Relaxed structures: Pnma NdBO3(100) on Pna21 LiB3O5(210)

2 cells of NdBO3(100) on 1 of LiB3O5(210), with [010] along [001]; the film is strained by +4.3% and +2.5% in the plane and −5.0% along its normal. The learned potential PET-MAD placed the film on the substrate, for up to three pairs of terminations. DFT then relaxed up to 6 Å on each side of the interface, with the rest of the substrate held and the rest of the film rigid, and the same atoms of each slab alone.

The interface (88 B, 20 Li, 28 Nd and 184 O atoms), relaxed in r2SCAN+rVV10:
320
Lattice="5.168 0 0 0 16.8438 0 0 0 50.4" pbc="T T F"
O 3.426 4.439 6.553
O 3.612 12.521 6.653
O 3.729 10.163 6.952
B 3.021 11.357 7.02
B 4.296 5.191 7.105
O 4.196 6.616 7.268
Li 2.205 3.396 7.391
O 0.193 13.895 7.519
O 1.8 11.367 7.655
B 4.428 12.935 7.693
Li 0.549 16.655 7.748
O 5.082 1.694 7.786
O 0.332 4.688 7.764
B 3.617 9.381 8.048
B 3.923 1.159 8.117
B 4.987 7.312 8.089
O 2.139 14.933 8.14
O 3.767 16.631 8.067
B 1.214 5.454 8.475
O 4.648 8.595 8.492
B 1.195 14.037 8.458
O 2.824 1.942 8.603
O 1.006 6.825 8.629
B 1.694 10.603 8.79
O 2.526 9.473 8.897
O 4.312 12.275 8.888
B 2.829 15.93 8.913
Li 4.977 3.137 9.028
O 2.229 4.81 9.057
B 1.88 1.34 9.441
O 1.771 16.823 9.434
O 1.193 13.324 9.64
O 0.891 10.914 9.818
Li 2.338 7.727 9.86
B 0.207 12.279 9.879
O 3.556 15.333 10.073
O 1.12 2.1 10.294
B 2.856 5.01 10.331
O 3.618 6.305 10.345
O 3.818 3.918 10.556
Li 5.092 9.418 10.564
O 4.454 0.597 10.738
B 4.419 16.096 10.8
Li 2.527 13.986 11.034
O 4.805 12.433 11.218
B 0.321 1.435 11.339
O 0.163 7.608 11.273
O 1.818 5.117 11.352
B 4.416 6.551 11.417
O 0.155 15.417 11.629
B 3.802 3.242 11.723
O 2.232 8.499 11.712
O 3.807 10.304 11.681
B 3.802 11.661 11.725
O 1.223 0.64 12.21
O 4.816 2.445 12.179
B 1.218 7.702 12.169
O 2.729 12.377 12.244
B 1.218 16.127 12.167
B 1.827 4.379 12.474
B 2.857 9.536 12.529
O 2.729 3.32 12.604
O 4.386 5.855 12.565
O 2.232 15.325 12.616
Li 5.16 13.816 12.802
O 1.802 10.372 13.105
B 1.827 11.721 13.086
Li 2.576 1.51 13.379
O 1.223 7.041 13.355
O 1.026 4.643 13.546
B 0.273 5.919 13.578
O 3.61 8.908 13.64
O 1.026 12.504 13.863
B 2.857 15.493 13.925
O 3.61 16.768 13.958
Li 5.16 3.058 14.125
O 3.807 14.371 14.149
B 4.411 9.691 14.418
O 4.386 11.04 14.398
Li 2.576 7.596 14.702
O 0.145 1.248 14.899
O 4.816 6.086 14.887
O 1.802 15.557 14.938
B 4.411 0.189 15.03
B 0.273 11.876 14.974
O 2.232 2.123 15.324
O 3.807 3.928 15.293
B 3.802 5.285 15.336
O 0.145 9.035 15.259
B 3.802 13.71 15.335
B 1.218 1.326 15.78
B 1.218 9.751 15.779
O 1.223 11.107 15.822
O 4.816 12.913 15.791
O 2.729 6.001 15.856
B 2.857 3.16 16.141
B 1.827 14.847 16.086
O 2.232 8.95 16.228
O 2.729 13.788 16.216
O 4.386 16.323 16.177
Li 5.16 7.44 16.414
O 1.802 3.996 16.717
B 1.827 5.345 16.697
O 1.223 0.665 16.966
Li 2.576 11.977 16.99
O 1.026 15.111 17.157
B 0.273 16.387 17.19
O 3.61 2.532 17.252
O 1.026 6.128 17.475
B 2.857 9.117 17.537
O 3.61 10.393 17.57
Li 5.16 13.526 17.737
O 3.807 7.995 17.761
B 4.411 3.315 18.029
O 4.386 4.664 18.01
Li 2.576 1.22 18.313
O 0.145 11.716 18.511
O 4.816 16.554 18.499
B 0.273 5.5 18.586
O 1.802 9.181 18.55
B 4.411 10.657 18.641
O 0.145 2.659 18.871
B 3.802 7.334 18.946
O 2.232 12.591 18.936
O 3.807 14.396 18.905
B 3.802 15.753 18.948
B 1.201 3.358 19.438
O 1.222 4.723 19.434
O 4.801 6.522 19.406
B 1.219 11.801 19.397
O 2.744 16.483 19.48
B 1.835 8.482 19.697
O 2.736 7.418 19.828
O 4.405 9.917 19.763
B 2.841 13.646 19.765
O 2.183 2.557 19.95
Li 5.091 1.034 20.096
O 1.771 14.485 20.28
B 1.819 15.831 20.307
Li 2.741 5.489 20.39
O 1.22 11.136 20.578
O 1.041 8.743 20.776
B 0.264 10.034 20.788
O 3.557 13.036 20.909
O 1.019 16.616 21.085
B 2.811 2.672 21.278
O 3.588 3.971 21.26
Li 5.11 7.188 21.287
O 3.749 1.569 21.516
O 4.382 15.152 21.637
B 4.398 13.801 21.678
O 0.167 5.376 22.07
O 4.78 10.228 22.063
Li 2.478 11.866 22.138
B 0.288 15.962 22.207
O 1.768 2.714 22.286
B 4.426 4.304 22.277
O 2.351 6.212 22.355
O 3.753 8.107 22.452
O 0.106 13.132 22.523
B 3.804 9.496 22.596
B 3.824 0.95 22.739
B 1.317 5.413 22.839
B 2.589 7.467 22.842
O 1.256 15.182 22.977
O 4.854 0.142 23.094
B 1.184 13.822 23.118
O 2.787 10.141 23.283
B 1.842 2.118 23.502
O 4.435 3.666 23.456
O 1.628 8.091 23.559
O 2.819 1.131 23.72
B 1.673 9.456 23.833
O 2.061 13.054 23.792
O 1.462 4.716 23.957
Li 0.184 11.886 24.178
B 0.343 3.811 24.406
Li 2.327 15.896 24.442
O 1.024 2.484 24.561
O 0.745 10.04 24.562
O 3.746 6.509 25.403
O 4.902 13.187 25.499
B 4.934 14.553 25.48
O 3.761 15.279 25.487
O 5.053 4.478 25.622
B 4.955 5.949 25.579
O 0.95 15.252 25.655
O 0.89 6.649 25.899
Nd 2.415 13.26 26.22
Nd 4.959 0.475 26.3
Nd 2.403 4.786 26.423
Nd 5.062 8.836 26.445
O 2.433 0.459 27.044
O 3.619 10.965 27.034
O 3.571 2.545 27.086
O 2.455 8.884 27.101
B 2.437 10.273 27.141
B 2.394 1.832 27.17
O 1.232 10.927 27.211
O 1.19 2.469 27.293
O 3.856 5.48 28.19
B 5.058 6.157 28.248
O 1.021 13.936 28.205
O 3.802 13.951 28.175
B 5.001 14.634 28.155
O 4.995 16.017 28.233
O 1.067 5.443 28.335
O 5.045 7.529 28.384
Nd 4.984 3.279 29.04
Nd 4.995 11.782 28.965
Nd 2.411 15.933 29.091
Nd 2.425 7.542 29.152
O 3.612 1.25 29.881
O 1.231 1.252 29.937
B 2.42 1.948 29.943
O 2.432 3.317 29.894
O 1.24 9.689 29.915
O 3.622 9.707 29.875
B 2.424 10.399 29.922
O 2.421 11.769 29.861
B 5.001 6.058 30.923
B 5.001 14.48 30.923
O 5.002 4.701 30.99
O 1.035 6.735 30.957
O 3.8 6.735 30.957
O 5.002 13.123 30.99
O 1.035 15.157 30.957
O 3.8 15.157 30.957
Nd 5.002 0.506 31.769
Nd 2.416 4.718 31.823
Nd 5.002 8.928 31.769
Nd 2.416 13.139 31.823
O 2.416 0.49 32.603
O 1.217 2.526 32.634
O 3.619 2.522 32.632
O 2.416 8.912 32.603
O 1.217 10.947 32.634
O 3.619 10.944 32.632
B 2.417 1.847 32.667
B 2.417 10.269 32.667
B 5.001 6.16 33.628
B 5.001 14.582 33.628
O 1.035 5.485 33.665
O 3.801 5.481 33.665
O 4.998 7.518 33.688
O 1.035 13.907 33.665
O 3.801 13.903 33.665
O 4.998 15.94 33.688
Nd 5 3.291 34.475
Nd 2.418 7.502 34.524
Nd 5 11.713 34.475
Nd 2.418 15.924 34.524
O 1.216 1.271 35.334
O 3.619 1.276 35.338
O 2.414 3.307 35.311
O 1.216 9.693 35.334
O 3.619 9.698 35.338
O 2.414 11.729 35.311
B 2.417 1.949 35.371
B 2.417 10.371 35.371
B 5.001 6.058 36.331
B 5.001 14.48 36.331
O 5.002 4.701 36.398
O 1.035 6.735 36.365
O 3.8 6.735 36.365
O 5.002 13.123 36.398
O 1.035 15.157 36.365
O 3.8 15.157 36.365
Nd 5.002 0.506 37.177
Nd 2.416 4.718 37.231
Nd 5.002 8.928 37.177
Nd 2.416 13.139 37.231
O 2.416 0.49 38.011
O 1.217 2.526 38.042
O 3.619 2.522 38.04
O 2.416 8.912 38.011
O 1.217 10.947 38.042
O 3.619 10.944 38.04
B 2.417 1.847 38.075
B 2.417 10.269 38.075
B 5 6.189 39.138
B 5 14.611 39.138
O 1.023 5.491 39.16
O 3.813 5.487 39.162
O 4.998 7.555 39.204
O 1.023 13.913 39.16
O 3.813 13.909 39.162
O 4.998 15.976 39.204
Nd 5 3.314 39.938
Nd 5 11.736 39.938
Nd 2.42 7.531 40.126
Nd 2.42 15.953 40.126
O 2.416 3.347 40.763
O 2.416 11.768 40.763
O 1.223 1.288 40.863
O 3.612 1.29 40.861
B 2.417 1.965 40.892
O 1.223 9.71 40.863
O 3.612 9.712 40.861
B 2.417 10.387 40.892
O 5.006 4.693 41.949
O 5.006 13.115 41.949
B 5.004 6.078 41.976
O 1.031 6.748 42.039
O 3.807 6.745 42.039
B 5.004 14.5 41.976
O 1.031 15.169 42.039
O 3.807 15.167 42.039
Nd 2.414 4.583 42.691
Nd 2.414 13.005 42.691
Nd 4.999 0.734 42.872
Nd 4.999 9.156 42.872
O 1.242 2.633 43.548
O 3.6 2.639 43.532
O 1.242 11.055 43.548
O 3.6 11.061 43.532
O 2.431 0.552 43.638
O 2.431 8.974 43.638
B 2.423 1.906 43.66
B 2.423 10.328 43.66

The strained slab of Pnma NdBO3(100) alone (28 B, 28 Nd and 84 O atoms), relaxed in r2SCAN+rVV10:
140
Lattice="5.168 0 0 0 16.8438 0 0 0 32" pbc="T T F"
O 0.04 4.739 6.962
B 5.085 6.086 6.973
O 5.025 13.159 6.991
B 5.026 14.509 6.985
O 3.87 6.745 7.081
O 1.05 6.885 7.119
O 1.032 15.246 7.106
O 3.847 15.24 7.1
Nd 2.406 4.965 7.773
Nd 2.453 13.395 7.773
Nd 5.018 0.312 7.981
Nd 4.997 8.73 7.979
B 2.437 1.82 8.635
O 1.224 2.459 8.595
O 3.627 2.501 8.562
B 2.426 10.238 8.636
O 1.202 10.856 8.587
O 3.604 10.938 8.572
O 2.459 0.431 8.668
O 2.473 8.849 8.667
O 3.829 5.447 9.722
O 1.056 5.462 9.723
B 5.02 6.127 9.713
O 1.058 13.874 9.721
O 3.829 13.881 9.723
B 5.03 14.55 9.712
O 5.016 7.506 9.866
O 5.032 15.928 9.866
Nd 5.014 3.281 10.431
Nd 5.013 11.702 10.428
Nd 2.438 7.5 10.662
Nd 2.439 15.923 10.662
O 1.248 1.223 11.407
O 3.633 1.231 11.396
B 2.437 1.928 11.423
O 2.435 3.295 11.353
O 1.248 9.645 11.405
O 3.633 9.653 11.399
B 2.438 10.35 11.423
O 2.434 11.717 11.353
B 5.021 6.004 12.426
B 5.021 14.426 12.426
O 5.022 4.647 12.493
O 1.055 6.681 12.46
O 3.82 6.681 12.46
O 5.022 13.069 12.493
O 1.055 15.103 12.46
O 3.82 15.103 12.46
Nd 5.022 0.452 13.272
Nd 2.437 4.664 13.326
Nd 5.022 8.874 13.272
Nd 2.437 13.086 13.326
O 2.436 0.436 14.106
O 1.237 2.472 14.137
O 3.639 2.468 14.135
O 2.436 8.858 14.106
O 1.237 10.894 14.137
O 3.639 10.89 14.135
B 2.437 1.794 14.17
B 2.437 10.216 14.17
B 5.021 6.106 15.131
B 5.021 14.528 15.131
O 1.055 5.431 15.168
O 3.821 5.428 15.168
O 5.019 7.464 15.191
O 3.821 13.85 15.168
O 1.055 13.853 15.168
O 5.019 15.886 15.191
Nd 5.02 3.237 15.977
Nd 2.438 7.448 16.027
Nd 5.02 11.659 15.977
Nd 2.438 15.87 16.027
O 1.236 1.217 16.837
O 3.64 1.222 16.841
O 2.434 3.253 16.814
O 1.236 9.639 16.837
O 3.64 9.644 16.841
O 2.434 11.675 16.814
B 2.437 1.895 16.874
B 2.437 10.317 16.874
B 5.021 6.004 17.834
B 5.021 14.426 17.834
O 5.022 4.647 17.901
O 1.055 6.681 17.868
O 3.82 6.681 17.868
O 5.022 13.069 17.901
O 1.055 15.103 17.868
O 3.82 15.103 17.868
Nd 5.022 0.452 18.68
Nd 2.437 4.664 18.734
Nd 5.022 8.874 18.68
Nd 2.437 13.086 18.734
O 2.436 0.436 19.514
O 1.237 2.472 19.545
O 3.639 2.468 19.543
O 2.436 8.858 19.514
O 1.237 10.894 19.545
O 3.639 10.89 19.543
B 2.437 1.794 19.578
B 2.437 10.216 19.578
B 5.021 6.135 20.641
B 5.021 14.557 20.641
O 1.043 5.437 20.663
O 3.833 5.433 20.665
O 5.018 7.501 20.707
O 1.043 13.859 20.663
O 3.833 13.855 20.665
O 5.018 15.923 20.707
Nd 5.02 3.26 21.441
Nd 5.02 11.682 21.441
Nd 2.44 7.477 21.629
Nd 2.44 15.899 21.629
O 2.436 3.293 22.266
O 2.436 11.715 22.266
O 1.244 1.234 22.366
O 3.632 1.236 22.363
B 2.437 1.911 22.395
O 1.244 9.656 22.366
O 3.632 9.658 22.363
B 2.437 10.333 22.395
O 5.026 4.639 23.452
B 5.024 6.025 23.479
O 1.051 6.694 23.542
O 3.828 6.692 23.542
O 5.026 13.061 23.452
B 5.024 14.447 23.479
O 1.051 15.116 23.542
O 3.828 15.114 23.542
Nd 2.434 4.529 24.194
Nd 2.434 12.951 24.194
Nd 5.019 0.68 24.375
Nd 5.019 9.102 24.375
O 3.62 2.585 25.035
O 3.62 11.007 25.035
O 2.451 0.499 25.141
O 1.262 2.579 25.051
O 2.451 8.921 25.141
O 1.262 11.001 25.051
B 2.443 1.852 25.163
B 2.443 10.274 25.163
